Relaxed structures: Ca on InAlAs2(110)

The contact is strained to fit the semiconductor's face, in one or more orientations, and the learned potential PET-MAD chose the terminations. DFT then relaxed each cell, with the semiconductor's middle held.

A periodic cell with two interfaces (Al10As26Ca14In10), relaxed in r2SCAN:
60
Lattice="4.1556 5.9013 0 -4.1556 5.9013 0 3.9117 -0.026 33.8537" pbc="T T T"
Al 0 5.901 1.039
Al 4.156 5.901 1.039
As -2.078 7.249 1.039
As 2.078 7.249 1.039
In 2.078 2.951 3.117
As 0 4.554 3.117
In 2.078 8.852 3.117
As 0 10.455 3.117
Al 0 5.901 5.194
Al 4.156 5.901 5.194
As -2.078 7.249 5.194
As 2.078 7.249 5.194
In 2.11 2.985 7.167
As -0.003 4.648 7.306
In 2.042 8.882 7.302
As 0.016 10.557 7.317
Al -0.11 6.31 9.188
As 2.054 1.727 9.537
As 1.906 7.648 9.604
Ca 2.538 4.799 9.761
Al 1.553 11.052 10.49
As -0.222 5 11.349
Ca -0.079 2.103 11.534
Ca -0.038 7.983 11.857
As 1.868 2.14 13.689
Ca 1.935 11.064 13.824
Ca 1.721 5.004 13.866
Ca 3.859 7.954 15.611
Ca -0.232 8.091 15.724
As 3.919 5.076 15.756
Ca 1.839 5.119 17.798
Ca 1.843 10.927 17.785
As 3.924 5.077 19.843
Ca 3.931 7.931 20.011
Ca -0.243 8.098 19.98
Ca 1.786 4.961 21.843
Ca 1.901 10.866 21.847
As 1.737 7.904 22.044
As 1.952 2.001 22.058
Ca 3.918 7.382 23.637
As -0.242 4.508 24.401
In 2.06 3.025 24.548
As 3.916 4.755 24.514
In 1.612 8.92 24.54
Al -0.243 5.764 26.503
As 1.796 7.223 26.553
As 6.03 7.223 26.556
Al 3.914 5.914 26.662
In 1.834 2.925 28.659
As 3.912 4.528 28.659
In 1.834 8.826 28.659
As 3.912 10.429 28.659
Al -0.244 5.875 30.737
Al 3.912 5.875 30.737
As 1.834 7.223 30.737
As 5.989 7.223 30.737
In 1.834 2.925 32.815
As 3.912 4.528 32.815
In 1.834 8.826 32.815
As 3.912 10.429 32.815

A periodic cell with two interfaces (Al24As53Ca36In26), relaxed in r2SCAN:
139
Lattice="0 5.9013 0 -16.6225 0 0 -4.2115 -2.0902 39.6459" pbc="T T T"
Al -16.623 0 1.039
Al -12.467 0 1.039
Al -8.311 0 1.039
Al -4.156 0 1.039
As -14.545 1.348 1.039
As -10.389 1.348 1.039
As -6.233 1.348 1.039
As -2.078 1.348 1.039
In -14.545 2.951 3.117
In -10.389 2.951 3.117
In -6.233 2.951 3.117
In -2.078 2.951 3.117
As -16.623 4.554 3.117
As -12.467 4.554 3.117
As -8.311 4.554 3.117
As -4.156 4.554 3.117
Al -16.622 0 5.194
Al -12.467 0 5.194
Al -8.311 0 5.194
Al -4.156 0 5.194
As -14.545 1.348 5.194
As -10.389 1.348 5.194
As -6.233 1.348 5.194
As -2.078 1.348 5.194
In -6.488 2.824 7.284
In -10.348 2.917 7.271
In -14.577 2.957 7.285
In -2.091 2.961 7.301
As -16.626 4.585 7.252
As -12.435 4.554 7.283
As -4.282 4.482 7.361
As -8.294 4.787 7.423
Al -7.776 0.964 8.864
Al -12.639 0.037 9.306
As -1.876 1.393 9.394
Al -16.487 -0.123 9.495
Al -3.768 -0.137 9.461
As -14.554 1.524 9.476
As -10.262 1.487 9.586
Ca -10.039 4.401 10.13
Ca -6.118 3.771 10.265
As -5.925 0.821 10.595
Ca -16.682 3.095 10.939
As -3.444 4.466 11.578
As -12.608 4.837 11.563
Ca -12.738 1.912 11.814
Ca -3.145 1.614 12.015
Ca -8.477 1.402 12.25
As -8.218 4.333 12.323
Ca -5.61 -0.659 13.397
In -10.752 3.807 13.491
In -18.069 4.405 13.661
Ca -14.41 4.756 13.915
As -14.013 1.816 14.516
Ca -17.009 1.507 14.742
Ca -11.027 0.997 14.97
As -7.687 1.242 15.059
Ca -8.223 4.228 15.361
Ca -5.039 1.933 15.902
In -3.397 4.891 16.051
Ca -11.682 3.9 17.073
Ca -14.409 1.249 17.306
Ca -17.022 4.456 17.365
Ca -8.333 1.451 17.818
Ca -2.524 1.586 18.33
Ca -5.468 4.679 18.457
Ca -11.547 0.848 19.606
Ca -14.178 3.973 20.027
Ca -8.671 4.388 20.206
Ca -16.498 1.043 20.653
Ca -5.552 1.674 21.073
As -2.661 1.704 21.227
Ca -2.583 4.593 21.24
As -5.888 4.631 21.393
As -10.789 -0.204 22.203
Ca -10.838 2.783 22.54
As -16.499 -0.265 23.248
Ca -13.541 0.015 23.265
Ca -8.033 0.097 23.326
Ca -15.742 2.838 23.97
Ca -19.162 1.194 24.097
Ca -5.566 3.798 24.276
In -8.884 3.079 24.995
In -12.6 2.759 25.122
In -5.613 0.855 25.316
Ca -10.713 0.008 25.377
Ca -17.189 -0.574 26.163
As -3.652 -0.92 26.259
As -17.281 2.324 26.349
Al -13.483 -1.036 26.499
Al -7.893 1.248 26.706
Ca -3.508 1.942 27.454
Ca -14.564 2.115 27.742
As -9.548 -0.098 27.976
Ca -10.449 3.021 28.033
Ca -6.851 4.274 28.018
As -15.115 -0.826 28.245
Al -17.265 3.585 28.569
Al -19.601 -1.098 28.696
In -6.236 0.951 29.799
As -4.212 3.006 30.092
As -12.467 2.319 30.169
As -8.28 2.69 30.246
In -18.989 0.94 30.32
In -10.176 0.845 30.407
In -14.475 0.604 30.487
As -16.648 2.217 30.469
As -6.268 -0.534 32.253
Al -12.455 3.653 32.282
As -10.408 -0.816 32.39
As -18.766 -0.71 32.39
Al -16.724 3.779 32.38
Al -8.237 3.859 32.373
Al -4.275 3.938 32.402
As -14.559 -0.932 32.502
In -18.756 0.86 34.451
In -14.601 0.86 34.451
In -10.445 0.86 34.451
In -6.289 0.86 34.451
As -16.678 2.463 34.451
As -12.523 2.463 34.451
As -8.367 2.463 34.451
As -4.212 2.463 34.451
As -18.756 -0.743 36.529
As -14.601 -0.743 36.529
As -10.445 -0.743 36.529
As -6.289 -0.743 36.529
Al -16.678 3.811 36.529
Al -12.523 3.811 36.529
Al -8.367 3.811 36.529
Al -4.212 3.811 36.529
In -18.756 0.86 38.607
In -14.601 0.86 38.607
In -10.445 0.86 38.607
In -6.289 0.86 38.607
As -16.678 2.463 38.607
As -12.523 2.463 38.607
As -8.367 2.463 38.607
As -4.212 2.463 38.607

A periodic cell with two interfaces (Al19As45Ca21In19), relaxed in r2SCAN:
104
Lattice="4.1556 5.9013 0 -8.3112 5.9013 0 -0.9359 3.536 39.3468" pbc="T T T"
Al -4.156 5.901 1.039
Al 0 5.901 1.039
As -6.233 7.249 1.039
As -2.078 7.249 1.039
As 2.078 7.249 1.039
Al -4.156 11.803 1.039
In -2.078 2.951 3.117
As -4.156 4.554 3.117
As 0 4.554 3.117
In -6.233 8.852 3.117
In -2.078 8.852 3.117
As -4.156 10.455 3.117
Al -4.156 5.901 5.194
Al 0 5.901 5.194
As -6.233 7.249 5.194
As -2.078 7.249 5.194
As 2.078 7.249 5.194
Al -4.156 11.803 5.194
As -4.159 4.531 7.243
In -2.069 2.942 7.296
As 0.008 4.546 7.257
In -2.088 8.843 7.281
In -6.215 8.855 7.274
As -4.139 10.459 7.262
Al -4.048 5.793 9.344
Al -0.027 5.943 9.292
Al -4.147 11.789 9.337
As -6.175 7.241 9.424
As 2.101 7.232 9.365
As -2.094 7.286 9.375
As -4.054 4.278 11.339
In -6.362 9.185 11.303
As -0.162 4.745 11.381
As -4.173 10.583 11.463
In -1.919 2.578 11.69
In -2.171 8.68 11.664
Ca -6.011 6.11 12.207
Ca -2.29 5.898 12.998
As -6.684 8.312 13.85
Al -0.826 2.232 14.236
Ca 0.994 5.216 14.18
Ca -4.03 9.396 14.243
Ca -0.074 9.274 14.385
As -1.595 4.34 15.379
As -5.106 12.072 15.722
Ca -6.257 6.377 16.012
As -2.07 9.28 16.44
Ca -2.498 6.467 17.217
Ca -1.109 2.52 17.643
Ca -4.524 10.138 17.796
Ca -0.87 9.536 19.079
Ca 0.741 5.552 19.841
Ca -6.192 7.391 19.764
Ca -2.733 6.365 21.282
Ca -4.147 10.457 21.617
Ca -1.167 2.543 21.728
As -6.79 9.444 21.722
Ca -0.52 9.41 22.9
Ca -6.226 7.214 23.358
As -2.03 4.613 23.499
As -4.877 12.356 24.028
Ca 0.955 4.732 24.463
Ca -3.427 10.064 25.202
Ca -3.088 6.373 25.506
As -1.094 8.427 25.57
Ca 1.723 8.464 25.607
As -5.471 8.199 25.884
In -3.783 13.221 26.518
As 1.14 5.139 27.657
As -2.887 4.706 27.819
Al -0.953 9.461 27.787
As -3.115 10.908 27.921
Al -5.252 9.526 27.985
Al -0.678 3.548 28.159
In -2.985 6.406 29.883
In 1.106 6.549 29.878
As -1 8.126 29.917
As -5.072 8.061 29.983
In -3.009 12.39 30.108
As -5.071 13.981 30.166
Al -0.935 9.409 32.046
As -7.162 10.84 32.011
Al -0.93 3.593 32.137
As -3.032 4.9 32.051
Al -5.11 9.422 32.06
As -3.013 10.741 32.115
In -3.014 6.487 34.152
In 1.142 6.487 34.152
As -5.091 8.09 34.152
As -0.936 8.09 34.152
In -3.014 12.388 34.152
As -5.091 13.991 34.152
Al -0.936 3.536 36.23
As -3.014 4.884 36.23
Al -5.091 9.437 36.23
Al -0.936 9.437 36.23
As -7.169 10.785 36.23
As -3.014 10.785 36.23
In -3.014 6.487 38.308
In 1.142 6.487 38.308
As -5.091 8.09 38.308
As -0.936 8.09 38.308
In -3.014 12.388 38.308
As -5.091 13.991 38.308
